Relaxed structures: Ir(111) on La2SiO5(−101) (X1 oxyorthosilicate structure)

The metal film is strained to fit the substrate, and the learned potential PET-MAD placed it. DFT then relaxed the substrate's upper half and the film's two nearest planes, with the rest of the film rigid.

The substrate's slab alone (16 La, 40 O and 8 Si atoms), relaxed in r2SCAN+rVV10:
64
Lattice="0 7.4629 0 -9.7047 0 0 0 0 31.3565" pbc="T T F"
O -1.15 0.617 5.5
O -4.599 3.894 5.761
O -7.136 2.738 5.928
O -2.465 5.598 6.047
O -7.154 6.543 6.165
La -8.573 0.905 6.425
La -2.511 2.685 6.361
Si -1.699 6.926 6.542
Si -5.698 3.066 6.633
La -4.842 6.151 6.825
La -8.412 4.7 6.858
O -0.263 2.878 7.126
O -4.922 1.775 7.206
O -0.341 6.518 7.402
O -2.771 0.322 7.454
O -6.142 4.211 7.765
O -2.663 3.203 8.635
O -8.469 0.986 8.927
O -6.057 7.144 8.937
O -3.936 5.603 9.116
O -8.627 4.664 9.195
La -3.975 1.091 9.443
La -0.358 2.798 9.576
Si -3.194 4.317 9.734
Si -7.126 0.577 9.789
La -0.274 6.537 9.946
La -6.351 4.889 10.086
O -1.666 0.945 10.34
O -6.379 1.868 10.385
O -4.241 3.455 10.637
O -1.83 4.703 10.556
O -7.688 6.955 10.896
O -4.089 0.476 11.825
O -7.572 3.997 12.092
O -0.278 2.757 12.171
O -5.435 5.586 12.337
O -0.44 6.51 12.378
La -5.459 2.565 12.633
La -1.827 0.919 12.777
Si -4.678 6.872 12.933
Si -8.62 3.138 12.997
La -1.748 4.66 13.149
La -7.837 6.366 13.277
O -3.185 2.792 13.524
O -7.882 1.849 13.611
O -5.749 0.316 13.773
O -3.345 6.458 13.808
O -9.149 4.252 14.097
O -5.667 3.244 14.95
O -1.767 0.939 15.321
O -9.047 7.122 15.27
O -6.887 5.681 15.511
O -1.838 4.576 15.602
La -6.971 1.304 15.895
La -3.399 2.756 15.861
Si -6.112 4.388 16.082
Si -0.411 0.525 16.181
La -3.242 6.553 16.301
La -9.305 4.769 16.373
O -4.661 0.915 16.554
O -9.342 1.847 16.677
O -4.676 4.715 16.789
O -7.208 3.557 16.953
O -0.965 6.842 17.226

The strained film alone (44 Ir atoms), relaxed in r2SCAN+rVV10:
44
Lattice="0 7.4629 0 -9.7047 0 0 0 0 31.3565" pbc="T T F"
Ir -0.212 0.431 19.276
Ir -2.858 1.11 19.276
Ir -5.505 1.788 19.276
Ir -8.152 2.467 19.276
Ir -1.094 3.145 19.276
Ir -3.741 3.824 19.276
Ir -6.387 4.502 19.276
Ir -9.034 5.181 19.276
Ir -1.976 5.859 19.276
Ir -4.623 6.537 19.276
Ir -7.27 7.216 19.276
Ir -4.364 0.658 21.425
Ir -7.011 1.336 21.425
Ir -9.658 2.015 21.425
Ir -2.6 2.693 21.425
Ir -5.246 3.372 21.425
Ir -7.893 4.05 21.425
Ir -0.835 4.729 21.425
Ir -3.482 5.407 21.425
Ir -6.129 6.085 21.425
Ir -8.775 6.764 21.425
Ir -1.717 7.442 21.425
Ir -5.867 0.201 23.583
Ir -8.513 0.88 23.583
Ir -1.455 1.558 23.583
Ir -4.102 2.237 23.583
Ir -6.749 2.915 23.583
Ir -9.396 3.594 23.583
Ir -2.338 4.272 23.583
Ir -4.984 4.95 23.583
Ir -7.631 5.629 23.583
Ir -0.573 6.307 23.583
Ir -3.22 6.986 23.583
Ir -0.279 0.427 25.797
Ir -2.926 1.106 25.797
Ir -5.572 1.784 25.797
Ir -8.219 2.463 25.797
Ir -1.161 3.141 25.797
Ir -3.808 3.82 25.797
Ir -6.455 4.498 25.797
Ir -9.101 5.177 25.797
Ir -2.043 5.855 25.797
Ir -4.69 6.534 25.797
Ir -7.337 7.212 25.797
